Relaxed point defects in Al2SiS (I-42d)

Each is one defect in a periodic cell, named by the atoms that it adds and removes. Nearby atoms may have rearranged, and its site needn't be the most stable one. Unless it was free, the lattice is the bulk crystal's, which may come from another functional.

One interstitial Si atom (Al24S12Si13, charge -2), loosely relaxed in r2SCAN:
49
Lattice="2.7728 -8.3184 -5.6315 2.7728 8.3184 -5.6315 8.3184 -2.7728 5.6315" pbc="T T T"
Si 5.498 -0.034 -11.097
Si 5.225 -3.165 -8.698
S 8.273 0.012 -8.395
Si 5.383 2.768 -8.22
Al 6.461 -1.282 -7.223
Al 4.488 0.597 -7.214
Al 4.037 -4.279 -6.875
Si 3.408 2.8 -6.418
Si 7.995 -2.62 -5.787
S 5.512 -5.577 -5.497
Si 2.833 -2.674 -5.529
S 10.984 0.06 -5.481
S 5.715 0.059 -5.196
Al 4.157 4.086 -4.466
Al 12.296 -4.255 -4.32
Al 9.442 -1.347 -4.283
Al 7.036 -4.2 -4.218
Al 4.044 -6.935 -4.037
Al 4.263 -1.377 -4.042
Al 7.057 1.516 -4.011
S 10.891 -2.885 -2.994
Si 8.431 -5.71 -2.92
Si 2.849 0.097 -2.819
S 5.481 2.892 -2.835
S 5.609 -2.853 -2.72
Si 8.363 0.041 -2.665
Al 9.67 -4.285 -1.45
Al 6.751 4.428 -1.493
Al 6.941 -6.87 -1.402
Al 1.347 -1.185 -1.418
Al 4.192 1.455 -1.36
Al 4.139 -4.156 -1.305
Al 6.936 -1.337 -1.327
Al 9.744 1.483 -1.336
Al 9.551 -9.761 -1.134
S 8.102 3.061 -0.256
S 8.445 -2.751 -0.061
S 2.799 -2.608 -0.013
Si 5.602 -5.468 0.069
Si 5.606 0.11 0.05
Al 10.426 -1.546 0.793
Si 9.783 0.796 0.991
Al 6.958 -4.002 1.437
Al 4.198 -1.227 1.425
Al 7.311 1.214 1.437
Al 9.727 -6.871 1.501
Si 5.522 -2.648 2.818
S 8.314 -5.41 2.85
S 8.13 -0.116 3.331

One interstitial Si atom (Al24S12Si13, charge -4), loosely relaxed in r2SCAN:
49
Lattice="2.7728 -8.3184 -5.6315 2.7728 8.3184 -5.6315 8.3184 -2.7728 5.6315" pbc="T T T"
Si 5.483 -2.92 -8.457
S 8.318 -0.041 -8.476
Si 5.513 2.763 -8.465
Al 6.851 -1.438 -7.111
Al 4.098 1.346 -7.13
Al 4.184 -4.191 -6.848
Si 8.263 2.692 -5.766
Si 2.915 2.987 -5.847
Si 8.253 -2.779 -5.691
S 5.464 -0.051 -5.718
S 5.609 -5.601 -5.569
Si 2.795 -2.725 -5.587
S 10.99 -0.048 -5.58
Si 2.837 8.155 -5.472
Al 9.578 -1.381 -4.253
Al 6.883 1.351 -4.342
Al 4.249 4.261 -4.325
Al 4.146 -6.949 -4.204
Al 12.445 -4.287 -4.23
Al 6.956 -4.157 -4.175
Al 4.097 -1.393 -4.131
Si 8.419 -5.669 -2.999
Si 2.845 0.237 -2.977
S 5.507 -2.828 -2.905
S 11.023 -2.822 -2.877
Si 8.232 0.021 -2.905
S 5.57 2.807 -2.9
S 10.835 -8.239 -2.053
Al 1.147 -1.002 -1.799
Al 9.657 1.428 -1.557
Al 6.903 4.355 -1.598
Al 6.987 -6.935 -1.492
Al 9.674 -4.345 -1.484
Al 4.162 -4.132 -1.475
Al 4.237 1.37 -1.452
Al 9.694 -9.919 -1.17
Al 7.594 -0.937 -0.801
S 8.287 3.017 -0.278
S 8.239 -3.131 -0.2
S 2.888 -2.735 -0.006
Si 5.58 0.064 0.01
Si 9.186 0.041 0.77
Al 6.838 -4.205 1.271
Al 4.245 -1.372 1.325
Al 7.232 1.367 1.274
Al 9.706 -6.945 1.353
Al 8.797 -1.852 2.149
S 8.285 -5.491 2.629
Si 5.646 -2.691 2.711

One interstitial Si atom (Al24S12Si13, charge +3, atomic moments summing to 0.4 μB), loosely relaxed in r2SCAN:
49
Lattice="2.7728 -8.3184 -5.6315 2.7728 8.3184 -5.6315 8.3184 -2.7728 5.6315" pbc="T T T"
Si 5.596 -2.714 -8.36
Al 8.052 -2.011 -7.88
Al 4.137 -4.226 -7.033
Al 4.131 1.534 -6.996
Si 6.027 -2.077 -6.124
Si 2.819 -2.715 -5.689
Si 13.767 -2.723 -5.665
S 5.53 -5.548 -5.623
Si 8.215 2.811 -5.643
Si 8.306 -2.699 -5.532
S 5.467 0.051 -5.517
Si 2.745 2.882 -5.521
Al 4.026 -6.87 -4.259
Al 6.797 -4.139 -4.167
Al 9.739 -1.219 -4.174
Al 6.985 1.385 -4.174
Al 4.294 4.164 -4.19
Al 12.486 -4.013 -4.138
Al 4.079 -1.345 -4.122
S 5.605 -8.177 -2.988
Si 2.719 -5.466 -2.826
Si 8.316 -5.434 -2.809
S 11.065 -2.67 -2.767
Si 2.686 0.024 -2.763
S 5.524 -2.72 -2.745
Si 8.343 0.045 -2.74
S 5.533 2.741 -2.745
Si 8.052 5.611 -2.736
Al 9.557 -9.658 -1.378
Al 6.904 -6.794 -1.407
Al 4.099 -4.119 -1.414
Al 9.681 -4.077 -1.367
Al 6.989 -1.386 -1.388
Al 1.281 -1.345 -1.41
Al 4.123 1.328 -1.373
Al 9.723 1.454 -1.368
Al 6.885 4.054 -1.296
S 8.279 -8.202 -0.009
S 2.732 -2.699 -0.037
Si 5.668 0.076 -0.046
S 8.276 -2.745 0.091
S 8.344 2.843 0.115
Al 4.193 -1.239 1.226
Al 9.701 -6.827 1.401
Al 6.743 -4.111 1.424
Al 9.677 -1.344 1.459
Al 6.906 1.448 1.47
S 8.233 -5.458 2.79
S 8.244 0.007 2.849

One interstitial Si atom (Al24S12Si13, charge +1, atomic moments summing to 0.3 μB), loosely relaxed in r2SCAN:
49
Lattice="2.7728 -8.3184 -5.6315 2.7728 8.3184 -5.6315 8.3184 -2.7728 5.6315" pbc="T T T"
Si 5.489 -2.735 -8.366
Al 7.903 -2.045 -7.881
Al 4.079 -4.162 -6.957
Al 4.128 1.512 -6.985
Si 6.003 -2.141 -6.091
S 5.511 -5.536 -5.617
Si 8.344 -2.748 -5.559
Si 13.81 -2.732 -5.629
Si 8.268 2.811 -5.617
S 5.452 0.077 -5.535
Si 2.78 2.893 -5.525
Al 4.071 -6.888 -4.225
Al 6.815 -4.088 -4.202
Al 4.079 -1.383 -4.177
Al 9.699 -1.254 -4.194
Al 6.95 1.411 -4.184
Al 12.462 -4.027 -4.149
Al 4.247 4.252 -4.149
S 5.623 -8.204 -2.946
Si 2.732 -5.491 -2.81
Si 8.265 -5.446 -2.83
S 11.039 -2.681 -2.772
Si 2.722 0.03 -2.791
Si 8.325 0.058 -2.762
S 5.53 2.777 -2.763
S 11.036 2.835 -2.8
Si 8.23 5.604 -2.807
S 5.517 -2.723 -2.73
Al 9.64 -9.678 -1.394
Al 6.922 -6.828 -1.394
Al 4.116 -4.142 -1.39
Al 9.628 -4.105 -1.388
Al 1.327 -1.326 -1.406
Al 6.954 -1.345 -1.388
Al 4.116 1.373 -1.392
Al 6.936 4.154 -1.391
Al 9.712 1.438 -1.349
S 8.292 -8.255 0.001
Si 11.008 -5.488 0.005
S 2.753 -2.694 -0.034
Si 5.614 0.096 -0.039
S 8.294 -2.708 0.051
S 8.338 2.849 0.082
Al 4.238 -1.292 1.29
Al 9.669 -6.868 1.431
Al 6.853 -4.109 1.42
Al 9.705 -1.32 1.455
Al 6.888 1.466 1.452
S 8.258 0.042 2.84

One interstitial Si atom (Al24S12Si13, charge -1, atomic moments summing to 0.4 μB), loosely relaxed in r2SCAN:
49
Lattice="2.7728 -8.3184 -5.6315 2.7728 8.3184 -5.6315 8.3184 -2.7728 5.6315" pbc="T T T"
Si 5.483 0.012 -11.127
Si 5.248 -3.13 -8.721
S 8.248 0.055 -8.397
Si 5.301 2.825 -8.172
Al 4.499 0.576 -7.253
Al 6.509 -1.268 -7.21
Al 4.049 -4.268 -6.901
Si 3.444 2.745 -6.292
Si 8.022 -2.631 -5.785
S 5.494 -5.569 -5.495
Si 2.837 -2.682 -5.544
S 10.996 0.075 -5.514
S 5.701 0.056 -5.211
Al 4.224 4.094 -4.409
Al 12.315 -4.216 -4.326
Al 9.468 -1.346 -4.295
Al 7.03 -4.198 -4.227
Al 3.973 -6.91 -4.018
Al 4.271 -1.4 -4.048
Al 7.057 1.506 -4.021
S 10.898 -2.879 -2.99
Si 8.428 -5.7 -2.929
Si 2.861 0.052 -2.802
S 5.503 2.876 -2.805
S 5.607 -2.868 -2.725
Si 8.362 0.022 -2.679
Al 9.666 -4.287 -1.455
Al 6.779 4.414 -1.482
Al 6.938 -6.852 -1.41
Al 1.342 -1.2 -1.402
Al 4.175 1.449 -1.351
Al 4.132 -4.136 -1.291
Al 6.936 -1.359 -1.338
Al 9.715 1.454 -1.327
Al 9.559 -9.722 -1.197
S 8.139 3.033 -0.236
S 8.438 -2.769 -0.057
S 2.793 -2.601 0.009
Si 5.603 0.094 0.029
Si 5.591 -5.468 0.064
Al 10.398 -1.616 0.828
Si 9.82 0.734 1.058
Al 6.937 -4.006 1.439
Al 4.183 -1.204 1.433
Al 7.277 1.25 1.384
Al 9.696 -6.845 1.482
Si 5.508 -2.637 2.81
S 8.292 -5.414 2.864
S 8.176 -0.102 3.233

One interstitial Si atom (Al24S12Si13, charge -3, atomic moments summing to 0.3 μB), loosely relaxed in r2SCAN:
49
Lattice="2.7728 -8.3184 -5.6315 2.7728 8.3184 -5.6315 8.3184 -2.7728 5.6315" pbc="T T T"
Si 5.448 -2.906 -8.463
S 8.311 -0.032 -8.47
Si 5.517 2.745 -8.463
Al 6.841 -1.449 -7.113
Al 4.101 1.323 -7.144
Al 4.144 -4.219 -6.894
Si 2.927 3.007 -5.928
Si 8.239 -2.788 -5.694
S 5.458 -0.048 -5.705
S 5.585 -5.604 -5.601
S 10.971 -0.036 -5.558
Si 2.814 8.183 -5.526
Al 12.44 -4.265 -4.252
Al 6.881 1.357 -4.331
Al 4.183 4.255 -4.342
Al 4.141 -6.955 -4.218
Al 6.93 -4.165 -4.192
Al 4.081 -1.431 -4.18
Al 9.556 -1.39 -4.243
Si 8.402 -5.658 -2.995
S 5.511 -2.804 -2.922
S 11.019 -2.826 -2.886
Si 8.228 0.023 -2.886
Si 2.789 0.086 -2.876
S 5.524 2.815 -2.931
S 10.836 -8.327 -2.12
Al 9.663 1.459 -1.591
Al 6.883 4.343 -1.601
Al 6.972 -6.917 -1.487
Al 9.659 -4.327 -1.49
Al 4.202 -4.147 -1.523
Al 1.415 -1.292 -1.487
Al 4.186 1.392 -1.47
Al 9.608 -9.88 -1.148
Al 7.632 -0.886 -0.741
S 8.285 3.029 -0.294
Si 5.502 -5.594 -0.098
S 8.297 -3.073 -0.134
Si 11.075 -5.528 0.006
S 2.88 -2.722 -0.039
Si 5.567 0.097 -0.036
Si 9.248 0.131 0.803
Al 7.224 1.396 1.242
Al 6.881 -4.188 1.299
Al 4.255 -1.304 1.331
Al 9.702 -6.946 1.376
Al 8.924 -1.821 2.082
S 8.333 -5.463 2.678
Si 5.619 -2.691 2.705

One interstitial Al atom (Al25S12Si12, charge +3), relaxed in r2SCAN:
49
Lattice="2.7728 -8.3184 -5.6315 2.7728 8.3184 -5.6315 8.3184 -2.7728 5.6315" pbc="T T T"
Al 4.834 -0.343 -8.965
Si 5.538 2.505 -8.533
Si 5.572 -2.716 -8.385
Al 4.109 -4.168 -7.022
Al 6.964 -1.187 -6.971
Al 4.047 1.594 -6.848
S 5.538 -5.577 -5.68
Si 8.239 -2.811 -5.707
S 11.103 -0.109 -5.681
Si 8.364 2.659 -5.655
Si 2.758 -2.821 -5.601
S 5.458 0.061 -5.557
Al 4.299 -7.066 -4.325
Al 9.658 -1.459 -4.304
Al 6.912 -4.172 -4.234
Al 4.095 -1.433 -4.185
Al 6.961 1.359 -4.208
Al 4.302 4.229 -4.142
S 5.632 -8.365 -2.871
Si 8.343 -5.523 -2.857
Si 8.237 -0.182 -2.898
S 11.097 2.632 -2.905
Si 8.358 5.434 -2.867
S 5.48 -2.862 -2.827
Si 2.697 -0.008 -2.829
S 5.531 2.73 -2.836
S 11.024 -2.624 -2.594
Al 9.559 1.281 -1.614
Al 9.664 -9.794 -1.453
Al 7.011 -6.949 -1.453
Al 4.204 -4.379 -1.47
Al 1.433 -1.581 -1.49
Al 6.893 4.175 -1.47
Al 9.683 -4.22 -1.361
Al 6.881 -1.483 -1.411
Al 4.136 1.317 -1.429
S 8.211 2.642 -0.181
S 2.847 -2.888 -0.074
Si 5.541 -0.034 -0.051
S 8.326 -2.783 0.001
Si 11.08 5.403 -0.04
Si 10.969 0.289 0.147
Al 10.344 3.044 0.573
Al 9.735 -7.094 1.343
Al 6.959 -4.232 1.344
Al 4.267 -1.465 1.353
Al 9.648 -1.352 1.429
Al 6.86 1.335 1.398
S 8.278 -0.013 2.85

One interstitial Al atom (Al25S12Si12, charge +2, atomic moments summing to 0.3 μB), loosely relaxed in r2SCAN:
49
Lattice="2.7728 -8.3184 -5.6315 2.7728 8.3184 -5.6315 8.3184 -2.7728 5.6315" pbc="T T T"
Al 4.867 -0.341 -8.957
Si 5.522 2.556 -8.522
Si 5.582 -2.746 -8.356
Al 4.121 -4.189 -7.031
Al 6.951 -1.249 -6.986
Al 4.072 1.592 -6.852
S 5.56 -5.571 -5.675
Si 8.283 -2.799 -5.697
S 11.104 -0.081 -5.674
Si 8.343 2.676 -5.662
Si 2.772 -2.819 -5.618
S 5.48 0.043 -5.572
Al 4.246 -7.037 -4.327
Al 9.687 -1.458 -4.29
Al 6.944 -4.168 -4.242
Al 4.116 -1.431 -4.201
Al 6.962 1.349 -4.215
Al 4.267 4.207 -4.133
S 5.603 -8.36 -2.874
Si 8.343 -5.539 -2.851
Si 8.245 -0.177 -2.899
S 11.081 2.663 -2.902
Si 8.331 5.444 -2.864
S 5.5 -2.855 -2.834
Si 2.725 -0.02 -2.835
S 5.541 2.717 -2.839
S 11.028 -2.623 -2.598
Al 9.582 1.265 -1.603
Al 6.987 -6.949 -1.455
Al 4.18 -4.347 -1.474
Al 1.406 -1.534 -1.486
Al 6.899 4.157 -1.457
Al 9.652 -9.798 -1.446
Al 9.692 -4.219 -1.373
Al 6.891 -1.474 -1.413
Al 4.145 1.314 -1.432
S 8.206 2.617 -0.173
S 2.815 -2.877 -0.066
Si 11.078 5.42 -0.062
S 8.325 -2.793 0.001
Si 5.531 -0.054 -0.046
Si 10.966 0.26 0.131
Al 10.352 3.046 0.589
Al 6.935 -4.22 1.345
Al 9.737 -7.052 1.354
Al 4.227 -1.465 1.359
Al 9.667 -1.368 1.429
Al 6.857 1.319 1.396
S 8.274 -0.036 2.846

S in place of one Al atom (Al23S13Si12, charge +3), loosely relaxed in r2SCAN:
48
Lattice="2.7728 -8.3184 -5.6315 2.7728 8.3184 -5.6315 8.3184 -2.7728 5.6315" pbc="T T T"
Si 5.777 -2.414 -8.706
Si 5.451 2.542 -8.649
Al 4.185 -3.85 -7.202
Al 7.078 -1.234 -6.972
Al 4.174 1.287 -7.018
S 5.622 -5.147 -5.947
Si 8.403 -2.751 -5.67
S 5.568 0.011 -5.584
Si 2.829 2.733 -5.629
Si 2.829 7.403 -4.989
S 3.116 -7.061 -4.866
Al 6.929 -4.099 -4.342
Al 9.693 -1.29 -4.289
Al 4.258 4.145 -4.342
Al 4.101 -1.329 -4.151
Al 6.955 1.431 -4.242
Al 11.818 -4.518 -3.934
Si 8.31 -5.459 -2.858
S 5.544 -2.762 -2.861
S 5.645 -8.325 -2.751
S 10.965 -2.739 -2.762
Si 8.281 -0.002 -2.836
S 5.583 2.818 -2.838
Si 2.706 0.037 -2.689
Al 4.294 -4.349 -1.59
Al 6.971 -6.927 -1.479
Al 9.785 1.263 -1.464
Al 6.863 -1.321 -1.4
Al 4.083 1.539 -1.385
Al 7.005 4.161 -1.423
Al 9.564 -4.091 -1.336
Al 1.504 -1.55 -1.321
Al 9.904 -9.528 -1.155
S 2.957 -2.934 -0.071
S 8.239 2.574 -0.074
S 8.361 -8.225 0.025
Si 5.637 -5.565 0.002
Si 11.099 -5.403 -0.039
S 8.26 -2.675 0.038
Si 5.417 0.025 -0.02
Al 9.762 -6.849 1.36
Al 6.971 -4.14 1.447
Al 9.735 -1.387 1.431
Al 6.845 1.311 1.436
Al 4.351 -1.338 1.644
S 8.386 -5.586 2.837
S 8.387 0.092 2.857
Si 5.83 -2.744 3.051

S in place of one Al atom (Al23S13Si12, charge +1), loosely relaxed in r2SCAN:
48
Lattice="2.7728 -8.3184 -5.6315 2.7728 8.3184 -5.6315 8.3184 -2.7728 5.6315" pbc="T T T"
Si 5.372 2.575 -8.656
Si 5.656 -2.604 -8.59
S 8.356 -0.023 -8.389
Al 4.323 -3.99 -7.076
Al 7.027 -1.344 -7.036
Al 4.158 1.252 -7.043
S 5.758 -5.278 -5.803
Si 2.854 2.736 -5.65
Si 2.837 -2.741 -5.624
Si 8.391 -2.737 -5.642
S 5.574 -0.011 -5.603
S 3.164 -6.828 -5.023
Al 7.039 -4.127 -4.267
Al 4.202 4.163 -4.281
Al 4.142 -1.364 -4.154
Al 9.67 -1.338 -4.222
Al 6.966 1.42 -4.221
Al 12.08 -4.358 -4.051
Si 8.32 -5.555 -2.806
S 5.576 -2.8 -2.847
Si 8.29 0.002 -2.801
S 5.605 2.83 -2.827
S 11.115 2.766 -2.79
S 10.959 -2.806 -2.746
Si 2.801 0.045 -2.711
Al 4.227 -4.343 -1.603
Al 6.879 -6.921 -1.462
Al 1.475 -1.445 -1.362
Al 6.925 -1.394 -1.389
Al 9.738 1.292 -1.408
Al 6.998 4.19 -1.372
Al 9.635 -4.221 -1.321
Al 4.195 1.48 -1.339
Al 9.842 -9.364 -1.237
S 8.288 -8.216 0.038
Si 5.566 -5.517 0.006
S 2.868 -2.868 -0.046
S 8.34 -2.75 0.038
Si 5.523 -0.049 0.013
S 8.252 2.626 0
Si 10.748 5.057 0.071
Al 9.689 -6.842 1.394
Al 6.96 -4.123 1.434
Al 9.788 -1.395 1.434
Al 6.864 1.312 1.446
Al 4.287 -1.329 1.612
S 8.429 0.091 2.838
Si 5.832 -2.74 3.057

S in place of one Al atom (Al23S13Si12, charge +2, atomic moments summing to 0.4 μB), loosely relaxed in r2SCAN:
48
Lattice="2.7728 -8.3184 -5.6315 2.7728 8.3184 -5.6315 8.3184 -2.7728 5.6315" pbc="T T T"
Si 5.792 -2.414 -8.73
Si 5.436 2.566 -8.652
Al 4.189 -3.827 -7.224
Al 7.079 -1.259 -6.972
Al 4.17 1.297 -7.025
S 5.65 -5.121 -5.984
Si 8.402 -2.756 -5.654
S 5.57 0.012 -5.589
Si 2.821 2.733 -5.625
Si 2.827 7.439 -5.017
S 3.144 -7.017 -4.899
Al 6.94 -4.103 -4.333
Al 9.678 -1.309 -4.256
Al 4.259 4.137 -4.331
Al 4.098 -1.333 -4.157
Al 6.982 1.428 -4.234
Al 11.871 -4.458 -4.006
Si 8.293 -5.487 -2.861
S 5.541 -2.772 -2.87
S 10.963 -2.759 -2.752
Si 8.283 -0.005 -2.813
S 11.151 2.747 -2.779
S 5.594 2.817 -2.842
S 5.64 -8.332 -2.741
Si 2.713 0.036 -2.695
Al 4.296 -4.376 -1.602
Al 6.962 -6.93 -1.462
Al 6.863 -1.337 -1.398
Al 9.766 1.279 -1.447
Al 4.098 1.53 -1.383
Al 6.998 4.178 -1.417
Al 9.553 -4.123 -1.343
Al 1.523 -1.544 -1.301
Al 9.901 -9.524 -1.138
S 2.961 -2.952 -0.066
S 8.223 2.579 -0.055
S 8.347 -8.237 0.04
Si 5.635 -5.552 0.002
Si 11.093 -5.42 -0.038
S 8.268 -2.69 0.035
Si 5.422 0.01 -0.016
Al 9.739 -6.849 1.373
Al 9.729 -1.387 1.442
Al 6.822 1.303 1.439
Al 6.965 -4.133 1.451
Al 4.343 -1.345 1.636
S 8.383 0.099 2.853
Si 5.832 -2.741 3.053

Al in place of one S atom (Al25S11Si12, charge +1), loosely relaxed in r2SCAN:
48
Lattice="2.7728 -8.3184 -5.6315 2.7728 8.3184 -5.6315 8.3184 -2.7728 5.6315" pbc="T T T"
Si 5.403 -2.738 -8.497
Al 7.32 -1.668 -7.509
Al 4.115 1.378 -7.214
Al 4.16 -4.135 -6.955
Al 4.868 -0.963 -6.479
S 5.572 -5.499 -5.594
Si 8.292 -2.722 -5.639
Si 2.985 -2.486 -5.573
Si 2.777 2.728 -5.628
S 5.525 5.515 -5.605
Si 8.083 2.507 -5.532
Al 4.11 -6.891 -4.262
Al 12.383 -4.057 -4.297
Al 9.667 -1.225 -4.343
Al 6.967 -4.11 -4.166
Al 6.586 0.995 -4.164
Al 4.152 4.117 -4.204
Al 4.568 -1.086 -3.888
S 5.62 -8.271 -2.977
S 10.922 -2.695 -2.996
Si 2.768 -5.478 -2.876
Si 8.344 -5.516 -2.769
Si 8.322 -0.007 -2.799
S 5.469 2.779 -2.764
S 11.07 2.765 -2.821
Si 8.281 5.535 -2.821
S 5.603 -2.841 -2.652
Si 2.733 -0.032 -2.73
Al 9.693 -9.708 -1.438
Al 6.899 -6.86 -1.381
Al 9.72 -4.082 -1.408
Al 1.35 -1.426 -1.368
Al 4.13 1.373 -1.363
Al 9.694 1.356 -1.396
Al 6.899 4.162 -1.408
Al 4.138 -4.262 -1.337
Al 7.042 -1.422 -1.345
S 8.401 -8.201 -0.043
Si 5.612 0.013 -0.042
S 8.293 2.78 -0.005
S 8.284 -2.85 0.094
Al 4.244 -1.391 1.316
Al 9.81 -6.767 1.399
Al 6.751 -4.304 1.418
Al 9.73 -1.423 1.448
Al 6.904 1.392 1.438
S 8.338 0.03 2.853
Si 8.305 -2.75 5.608

Al in place of one S atom (Al25S11Si12, charge +3), relaxed in r2SCAN:
48
Lattice="2.7728 -8.3184 -5.6315 2.7728 8.3184 -5.6315 8.3184 -2.7728 5.6315" pbc="T T T"
Si 5.414 -2.757 -8.529
Al 7.213 -1.575 -7.4
Al 4.19 -4.258 -7.051
Al 4.14 1.403 -7.106
Al 4.568 -1.236 -6.589
Si 2.807 -2.787 -5.685
S 5.581 -5.533 -5.623
Si 8.235 -2.694 -5.59
Si 8.295 2.721 -5.627
Si 2.789 2.775 -5.621
Al 4.145 -6.918 -4.269
Al 12.412 -4.074 -4.343
Al 9.658 -1.252 -4.308
Al 4.181 4.168 -4.252
Al 6.947 -4.157 -4.179
Al 3.996 -1.588 -3.875
Al 7.129 1.629 -3.886
S 5.606 -8.279 -2.92
S 11.002 -2.712 -2.936
Si 2.811 -5.54 -2.835
Si 8.352 -5.543 -2.796
Si 2.762 0.072 -2.773
Si 8.306 5.547 -2.813
S 5.551 -2.853 -2.69
Si 8.317 -0.048 -2.745
S 5.501 2.878 -2.727
Al 9.681 -4.077 -1.453
Al 9.711 -9.717 -1.444
Al 6.948 -6.91 -1.405
Al 1.389 -1.399 -1.417
Al 4.199 1.372 -1.357
Al 9.707 1.395 -1.4
Al 6.912 4.262 -1.353
Al 4.12 -4.211 -1.329
Al 6.944 -1.406 -1.339
S 8.349 -8.283 -0.032
S 2.776 -2.758 0.016
S 8.334 -2.789 0.036
Si 0.025 0.022 -0.049
Si 5.601 0.022 0.008
S 8.296 2.802 -0.023
Al 9.696 -6.952 1.445
Al 6.882 -4.179 1.417
Al 4.24 -1.373 1.368
Al 9.714 -1.382 1.394
Al 6.945 1.41 1.414
S 8.325 -5.549 2.79
S 8.333 0.004 2.798

Al in place of one S atom (Al25S11Si12, charge -1), loosely relaxed in r2SCAN:
48
Lattice="2.7728 -8.3184 -5.6315 2.7728 8.3184 -5.6315 8.3184 -2.7728 5.6315" pbc="T T T"
Si 5.491 -2.863 -8.578
Al 6.612 -1.163 -7.289
Al 4.431 1.096 -7.343
Al 4.128 -4.144 -7.078
S 5.554 -5.53 -5.707
Si 8.041 -2.527 -5.686
S 11.044 -0.01 -5.655
Si 3.102 2.51 -5.666
Si 13.836 -2.743 -5.59
S 5.571 5.536 -5.582
Al 5.509 0.042 -5.207
Al 4.154 -6.85 -4.276
Al 12.438 -4.196 -4.28
Al 6.917 -4.115 -4.256
Al 9.581 -1.335 -4.255
Al 4.207 4.077 -4.229
Al 4.055 -1.618 -4.143
Al 7.068 1.546 -4.028
S 11.002 -2.817 -2.954
S 5.536 -8.251 -2.899
Si 2.793 -5.464 -2.878
Si 8.308 -5.539 -2.883
Si 2.754 -0.093 -2.768
S 11.114 2.772 -2.761
S 5.526 -2.875 -2.722
Si 8.401 0.03 -2.696
S 5.586 2.882 -2.68
Al 4.171 1.351 -1.451
Al 9.722 -9.694 -1.419
Al 6.917 -6.884 -1.428
Al 9.674 -4.168 -1.444
Al 6.939 -1.386 -1.419
Al 4.168 -4.236 -1.324
Al 1.374 -1.367 -1.314
Al 9.899 1.242 -1.319
Al 6.836 4.362 -1.331
Si 10.993 -5.608 -0.058
S 8.352 -2.756 0.011
Si 5.551 -0.004 -0.033
S 8.304 2.778 -0.042
Si 5.631 -5.511 0.068
Al 9.652 -6.933 1.369
Al 9.833 -1.448 1.387
Al 4.193 -1.346 1.41
Al 6.931 1.385 1.363
Al 6.955 -4.118 1.451
S 8.358 -0.027 2.731
Si 5.54 -2.733 2.842

Al in place of one S atom (Al25S11Si12, charge -3), relaxed in r2SCAN:
48
Lattice="2.7728 -8.3184 -5.6315 2.7728 8.3184 -5.6315 8.3184 -2.7728 5.6315" pbc="T T T"
Si 5.567 -2.837 -8.456
Si 5.485 2.792 -8.455
Al 6.923 -1.389 -7.053
Al 4.071 1.343 -7.099
Al 4.137 -4.137 -7.046
S 5.514 -5.588 -5.651
Si 8.29 -2.823 -5.686
S 11.045 -0.053 -5.659
Al 5.503 0.005 -5.659
Si 13.819 -2.796 -5.573
Si 8.361 2.777 -5.58
S 5.553 5.532 -5.619
Al 6.935 -4.188 -4.255
Al 4.152 -1.479 -4.255
Al 9.573 -1.406 -4.271
Al 4.11 -6.942 -4.181
Al 6.888 1.411 -4.222
Al 4.12 4.1 -4.238
Al 12.471 -4.181 -4.14
S 5.602 -8.344 -2.904
S 10.961 -2.783 -2.909
Si 8.286 -5.593 -2.84
S 5.532 -2.879 -2.784
Si 2.731 -0.081 -2.834
Si 8.35 0.063 -2.834
S 5.547 2.835 -2.754
Al 9.685 -4.192 -1.461
Al 6.945 -1.368 -1.518
Al 4.137 1.345 -1.482
Al 9.697 -9.745 -1.401
Al 6.893 -6.936 -1.411
Al 4.16 -4.255 -1.38
Al 1.354 -1.359 -1.364
Al 9.701 1.391 -1.385
Al 6.945 4.172 -1.377
S 8.346 -2.744 -0.052
Si 5.556 -0.021 -0.087
Si 11.087 0.028 -0.067
Si 11.003 -5.586 -0.036
S 8.313 2.767 0.022
Al 9.69 -6.951 1.363
Al 6.969 -4.125 1.36
Al 4.22 -1.386 1.369
Al 9.783 -1.383 1.369
Al 6.891 1.355 1.377
S 8.312 -5.528 2.814
Si 5.564 -2.793 2.8
S 8.304 -0.033 2.789

Al in place of one S atom (Al25S11Si12, charge +2, atomic moments summing to 0.4 μB), loosely relaxed in r2SCAN:
48
Lattice="2.7728 -8.3184 -5.6315 2.7728 8.3184 -5.6315 8.3184 -2.7728 5.6315" pbc="T T T"
Si 5.392 -2.712 -8.507
Al 7.347 -1.668 -7.53
Al 4.089 1.436 -7.189
Al 4.166 -4.138 -6.964
Al 4.855 -1.046 -6.471
S 5.578 -5.486 -5.59
Si 8.275 -2.715 -5.634
Si 2.972 -2.524 -5.55
S 5.533 5.513 -5.613
Si 8.107 2.513 -5.539
Al 4.137 -6.904 -4.281
Al 12.39 -4.049 -4.338
Al 9.676 -1.233 -4.348
Al 6.971 -4.115 -4.153
Al 6.596 1.057 -4.177
Al 4.149 4.136 -4.218
Al 4.506 -1.146 -3.865
S 5.637 -8.266 -2.983
S 10.961 -2.688 -2.977
Si 2.795 -5.508 -2.872
Si 8.358 -5.51 -2.756
Si 8.294 -0.042 -2.807
S 11.07 2.747 -2.821
S 5.455 2.791 -2.774
Si 8.281 5.541 -2.82
Si 2.727 0.016 -2.711
S 5.597 -2.85 -2.638
Al 9.7 -9.706 -1.447
Al 6.91 -6.868 -1.384
Al 9.727 -4.075 -1.399
Al 1.366 -1.454 -1.387
Al 9.654 1.363 -1.415
Al 6.891 4.173 -1.421
Al 4.14 -4.269 -1.33
Al 7.031 -1.44 -1.326
Al 4.144 1.392 -1.344
S 8.403 -8.217 -0.042
Si 5.625 0.025 -0.038
Si 11.058 -0.025 0.016
S 8.283 2.796 -0.018
S 8.29 -2.853 0.105
Al 4.256 -1.385 1.309
Al 9.789 -6.817 1.411
Al 6.754 -4.3 1.428
Al 6.912 1.408 1.439
Al 9.701 -1.411 1.453
S 8.335 0.044 2.854
Si 8.332 -2.746 5.577
